Relaxed structures: Si0.6875Ge0.3125/Ge on Si(110)

Each layer is strained to the substrate's lattice, and an alloy is one quasirandom cell.

A superlattice of the two layers (Ge84Si44), relaxed in r2SCAN:
128
Lattice="7.682 0 0 0 10.864 0 0 0 31.9483" pbc="T T T"
Si 1.943 4.078 0.971
Si 5.739 4.056 0.992
Si 3.845 5.404 0.958
Ge 7.678 5.422 1.009
Si 1.915 9.527 1.003
Si 5.767 9.519 1.005
Si 3.843 10.846 1.008
Si 7.68 10.853 0.985
Si 3.86 1.323 2.934
Si 7.663 1.343 2.891
Ge 1.922 2.708 2.919
Si 5.759 2.682 2.89
Si 0.005 6.82 2.944
Ge 3.837 6.815 2.873
Si 1.897 8.179 2.92
Si 5.785 8.169 2.926
Ge 5.802 4.062 4.836
Si 3.845 10.826 4.848
Ge 7.678 0 4.87
Si 1.884 4.086 4.865
Ge 3.821 5.432 4.86
Si 0.022 5.484 4.87
Si 1.936 9.482 4.871
Si 5.746 9.476 4.876
Ge 3.837 1.296 6.823
Ge 1.895 2.735 6.826
Si 0.001 6.815 6.811
Si 1.9 8.181 6.834
Si 5.784 8.176 6.832
Si 0.004 1.323 6.855
Ge 5.786 2.712 6.851
Ge 3.842 6.807 6.855
Si 1.937 4.086 8.781
Si 5.746 4.067 8.803
Si 3.844 5.412 8.781
Ge 7.68 5.459 8.787
Si 1.907 9.504 8.782
Si 5.776 9.5 8.78
Si 3.841 10.826 8.802
Si 0.001 10.859 8.779
Si 3.861 1.318 10.723
Si 7.662 1.342 10.694
Ge 1.921 2.709 10.724
Si 5.761 2.686 10.695
Si 0.005 6.821 10.749
Ge 3.838 6.815 10.698
Si 1.896 8.179 10.718
Si 5.787 8.173 10.722
Ge 5.803 4.061 12.643
Si 3.846 10.827 12.644
Ge 7.677 0.001 12.672
Si 1.884 4.087 12.671
Ge 3.822 5.425 12.681
Si 0.021 5.478 12.67
Si 1.934 9.49 12.664
Si 5.748 9.48 12.67
Si 0.005 1.332 14.648
Ge 3.834 1.319 14.602
Ge 1.891 2.731 14.622
Ge 5.789 2.705 14.647
Si 0.003 6.808 14.608
Si 1.896 8.168 14.609
Si 5.788 8.16 14.611
Ge 3.84 6.822 14.656
Ge 0.004 0.032 16.634
Ge 3.838 0.003 16.636
Ge 1.912 4.061 16.649
Ge 0.001 5.499 16.613
Ge 1.91 9.456 16.619
Ge 5.772 9.462 16.613
Ge 5.769 4.063 16.651
Ge 3.84 5.466 16.664
Ge -0.001 1.33 18.683
Ge 3.841 1.33 18.672
Ge 1.918 2.745 18.685
Ge 5.764 2.747 18.687
Ge 3.842 6.768 18.702
Ge 7.68 6.765 18.683
Ge 1.918 8.175 18.682
Ge 5.763 8.18 18.678
Ge 0 0.029 20.729
Ge 3.84 0.033 20.724
Ge 1.921 4.046 20.731
Ge 5.76 4.045 20.735
Ge 3.841 5.459 20.739
Ge 7.681 5.455 20.725
Ge 1.92 9.485 20.724
Ge 5.761 9.485 20.723
Ge 0 1.332 22.774
Ge 3.84 1.332 22.773
Ge 1.92 2.742 22.774
Ge 5.761 2.741 22.777
Ge -0.001 6.766 22.766
Ge 3.841 6.767 22.776
Ge 1.92 8.177 22.769
Ge 5.761 8.177 22.768
Ge 0 0.026 24.817
Ge 3.84 0.026 24.817
Ge 5.761 4.049 24.818
Ge 1.919 4.05 24.815
Ge 3.841 5.459 24.816
Ge 7.681 5.46 24.811
Ge 1.919 9.48 24.816
Ge 5.761 9.48 24.815
Ge 0 1.331 26.861
Ge 3.84 1.334 26.861
Ge 1.919 2.744 26.858
Ge 5.762 2.743 26.861
Ge -0.001 6.763 26.857
Ge 3.841 6.765 26.855
Ge 1.919 8.175 26.862
Ge 5.761 8.175 26.861
Ge 0.001 0.028 28.906
Ge 3.839 0.03 28.906
Ge 1.922 4.045 28.904
Ge 5.759 4.046 28.906
Ge 0 5.461 28.902
Ge 3.84 5.464 28.897
Ge 1.922 9.477 28.91
Ge 5.759 9.481 28.907
Ge 3.844 6.753 30.949
Ge 7.679 6.776 30.942
Ge 3.842 1.311 30.97
Ge 7.681 1.323 30.959
Ge 1.924 2.745 30.954
Ge 5.758 2.746 30.955
Ge 1.926 8.189 30.972
Ge 5.756 8.193 30.967
